Relaxed surfaces of Ni3Mo4O15 (P-1)

Miller indices refer to the conventional cell with roughly a = 4.6 Å, b = 22.1 Å, c = 4.8 Å, alpha = 96.3°, beta = 89.3°, gamma = 90.1°. A slab's termination, or an adsorbate's site, needn't be the most stable one. Unless it was free, the lattice is the bulk crystal's, which may come from another functional.

A (010) slab (16 Mo, 12 Ni and 60 O atoms), relaxed in r2SCAN+rVV10+U:
88
Lattice="6.7106 0 0 -0.4207 6.7567 0 0 0 36.2305" pbc="T T F"
O 6.038 4.531 7.329
O 1.71 5.813 7.35
O 3.777 2.069 7.634
Mo 0.539 5.11 8.334
O 1.317 3.359 8.926
O 3.889 6.29 8.993
Mo 3.859 1.23 9.083
O -0.274 6.685 9.112
O 2.418 1.488 10.237
O 5.224 1.739 10.186
O 5.662 4.622 10.391
O 1.592 5.226 10.431
Mo 5.373 6.346 10.632
Mo 1.817 3.453 10.694
Ni 5.309 3.152 11.627
O 3.364 3.564 11.623
O 3.856 6.315 11.687
Ni 1.877 6.726 11.663
O 0.277 0.177 11.847
O 0.572 2.889 11.824
O 2.405 1.215 13.222
O 5.139 1.853 13.156
O 5.55 4.537 13.201
O 1.608 5.255 13.167
Ni 3.598 4.954 13.316
Ni 0.421 1.523 13.395
Mo 3.8 1.628 14.293
Mo 0.235 4.976 14.262
O 0.6 3.094 14.68
O 3.315 3.353 14.657
O 3.756 6.469 14.668
O -0.26 6.69 14.685
O 2.275 1.405 15.926
O 4.969 1.628 15.928
O 5.421 4.758 15.929
O 1.402 5.004 15.927
Mo 1.771 3.125 16.338
Mo 4.914 6.475 16.32
Ni 5.144 3.177 17.22
Ni 1.572 6.571 17.214
O 0.008 0.161 17.398
O 3.164 3.544 17.403
O 3.565 6.211 17.441
O 0.428 2.833 17.455
O 2.183 1.114 18.822
O 4.916 1.821 18.779
O 5.317 4.488 18.817
O 1.342 5.199 18.764
Ni 0.198 1.461 19.006
Ni 3.337 4.855 19
Mo 3.567 1.557 19.9
Mo -0.001 4.907 19.882
O 0.368 3.028 20.293
O 3.06 3.274 20.291
O 3.512 6.404 20.292
O 6.206 6.627 20.294
O 2.03 1.342 21.536
O 1.169 4.938 21.54
O 4.724 1.563 21.552
O 5.166 4.679 21.563
Mo 4.68 6.403 21.927
Mo 1.535 3.056 21.958
Ni 1.348 6.509 22.825
Ni 4.882 3.078 22.905
O 6.495 0.06 22.998
O 2.93 3.495 23.019
O 0.162 2.777 23.053
O 3.341 6.179 23.064
O 1.913 1.098 24.374
O 1.197 5.142 24.394
O 4.624 1.717 24.535
Ni 6.602 1.306 24.557
O 5.116 4.468 24.597
Ni 3.171 4.879 24.592
Mo -0.047 4.578 25.525
Mo 3.107 1.685 25.589
O 0.177 2.807 25.791
O 2.819 3.41 25.829
O 3.253 6.293 26.034
O 6.061 6.543 25.981
Mo 5.041 0.042 27.136
O 2.043 1.349 27.111
O 4.593 1.739 27.23
O 0.458 4.678 27.292
Mo 1.236 2.928 27.887
O 4.705 5.959 28.584
O 0.066 2.235 28.878
O 2.452 3.508 28.886

A (010) slab (32 Mo, 24 Ni and 120 O atoms), relaxed in r2SCAN+rVV10+U with the first 100 atoms held:
176
Lattice="6.7106 0 0 -0.4207 6.7567 0 0 0 57.7731" pbc="T T F"
Ni 5.139 3.183 17.22
Ni 1.573 6.561 17.22
O 0.012 0.163 17.408
O 3.157 3.541 17.408
O 0.422 2.834 17.453
O 3.567 6.212 17.453
O 2.173 1.112 18.823
O 4.908 1.819 18.777
O 5.318 4.49 18.823
O 1.342 5.198 18.777
Ni 0.192 1.47 19.011
Ni 3.337 4.848 19.011
Mo 3.561 1.544 19.896
Mo -0.005 4.922 19.896
O 0.36 3.026 20.304
O 3.059 3.261 20.299
O 3.505 6.404 20.304
O 6.204 6.639 20.299
O 4.73 1.559 21.548
O 1.164 4.937 21.548
O 2.029 1.326 21.553
O 5.174 4.704 21.553
Mo 1.526 3.043 21.954
Mo 4.671 6.422 21.954
Ni 4.903 3.124 22.86
Ni 1.338 6.503 22.86
O 6.488 0.092 23.019
O 2.922 3.47 23.019
O 0.182 2.766 23.078
O 3.327 6.144 23.078
O 4.633 1.734 24.392
O 1.067 5.112 24.392
O 1.935 1.039 24.485
O 5.08 4.417 24.485
Ni -0.073 1.384 24.582
Ni 3.072 4.762 24.582
Mo 3.318 1.563 25.573
Mo -0.248 4.942 25.573
O -0.023 2.836 25.948
O 2.777 3.252 25.91
O 3.122 6.214 25.948
O 5.922 6.63 25.91
O 4.476 1.392 27.069
O 0.91 4.771 27.069
O 1.825 1.312 27.175
O 4.97 4.69 27.175
Mo 1.076 2.876 27.44
Mo 4.221 6.255 27.44
O 6.067 0.095 28.833
O 2.502 3.474 28.833
O 0.132 2.73 28.94
O 3.277 6.109 28.94
Mo 1.558 3.328 30.333
Mo 4.703 6.706 30.333
O 4.375 1.514 30.598
O 0.809 4.892 30.598
O 1.724 1.433 30.705
O 4.868 4.812 30.705
O 2.657 3.368 31.825
O 5.802 6.747 31.825
O -0.143 2.952 31.863
O 3.002 6.33 31.863
Mo 2.881 1.262 32.2
Mo 6.026 4.641 32.2
Ni 6.272 1.442 33.191
Ni 2.706 4.82 33.191
O 4.265 1.787 33.288
O 0.699 5.165 33.288
O 1.567 1.092 33.381
O 4.712 4.47 33.381
O 6.017 0.06 34.695
O 2.451 3.438 34.695
O 6.422 2.734 34.755
O 2.856 6.112 34.755
Ni 4.441 3.08 34.913
Ni 0.875 6.458 34.913
Mo 1.107 3.161 35.819
Mo 4.252 6.539 35.819
O 1.47 1.267 36.225
O 4.17 1.5 36.22
O 4.615 4.645 36.225
O 0.605 4.878 36.22
O 6.285 2.943 37.474
O 2.273 3.178 37.469
O 2.719 6.321 37.474
O 5.418 6.556 37.469
Mo 2.639 1.282 37.877
Mo 5.784 4.66 37.877
Ni 6.008 1.356 38.762
Ni 2.442 4.734 38.762
O 1.291 1.006 38.996
O 4.026 1.714 38.95
O 4.436 4.385 38.996
O 0.46 5.092 38.95
O 2.211 3.37 40.32
O 5.356 6.749 40.32
O 6.187 2.663 40.366
O 2.621 6.041 40.366
Ni 4.205 3.021 40.553
Ni 0.64 6.399 40.553
O 6.051 4.544 7.331
O 1.719 5.837 7.364
O 3.782 2.068 7.637
Mo 0.549 5.122 8.341
O 1.325 3.366 8.926
O 3.893 6.29 9.001
Mo 3.859 1.23 9.087
O -0.273 6.69 9.121
O 2.417 1.491 10.24
O 5.221 1.742 10.19
O 5.663 4.623 10.397
O 1.591 5.229 10.435
Mo 5.372 6.347 10.638
Mo 1.819 3.455 10.697
Ni 5.309 3.154 11.633
O 3.364 3.566 11.628
O 3.855 6.317 11.693
Ni 1.877 6.727 11.668
O 0.573 2.89 11.825
O 0.276 0.179 11.853
O 2.404 1.216 13.226
O 5.139 1.853 13.16
O 5.55 4.538 13.207
O 1.608 5.256 13.172
Ni 3.598 4.954 13.323
Ni 0.421 1.525 13.398
Mo 3.8 1.625 14.297
Mo 0.235 4.98 14.268
O 0.6 3.094 14.683
O 3.314 3.35 14.664
O 3.756 6.47 14.676
O -0.261 6.693 14.69
O 2.274 1.401 15.931
O 4.969 1.628 15.934
O 5.42 4.763 15.934
O 1.401 5.004 15.93
Mo 1.768 3.12 16.338
Mo 4.915 6.479 16.332
Mo 0.863 3.103 41.441
Mo 4.011 6.463 41.435
O 1.23 1.198 41.839
O 3.926 1.425 41.843
O 4.377 4.579 41.843
O 0.359 4.819 41.839
O 6.039 2.89 43.083
O 2.023 3.113 43.097
O 2.464 6.232 43.11
O 5.179 6.489 43.09
Mo 2.4 1.2 43.477
Mo 5.544 4.603 43.505
Ni 5.779 1.3 44.375
Ni 2.18 4.628 44.45
O 3.795 1.609 44.547
O 1.061 0.973 44.613
O 4.171 4.326 44.601
O 0.228 5.045 44.566
O 5.923 2.646 45.92
O 5.206 6.692 45.949
Ni 3.902 2.855 46.105
O 1.924 3.265 46.08
O 2.415 6.016 46.145
Ni 0.47 6.429 46.14
Mo 0.406 3.236 47.135
Mo 3.96 6.126 47.077
O 4.187 4.353 47.339
O 0.116 4.959 47.376
O 3.782 1.335 47.534
O 0.979 1.083 47.583
Mo 2.341 1.597 48.686
O 6.051 2.892 48.652
O 1.884 3.293 48.772
O 4.453 6.214 48.848
Mo 5.228 4.458 49.433
O 2.416 0.758 50.136
O 4.058 3.741 50.408
O -0.276 5.036 50.445
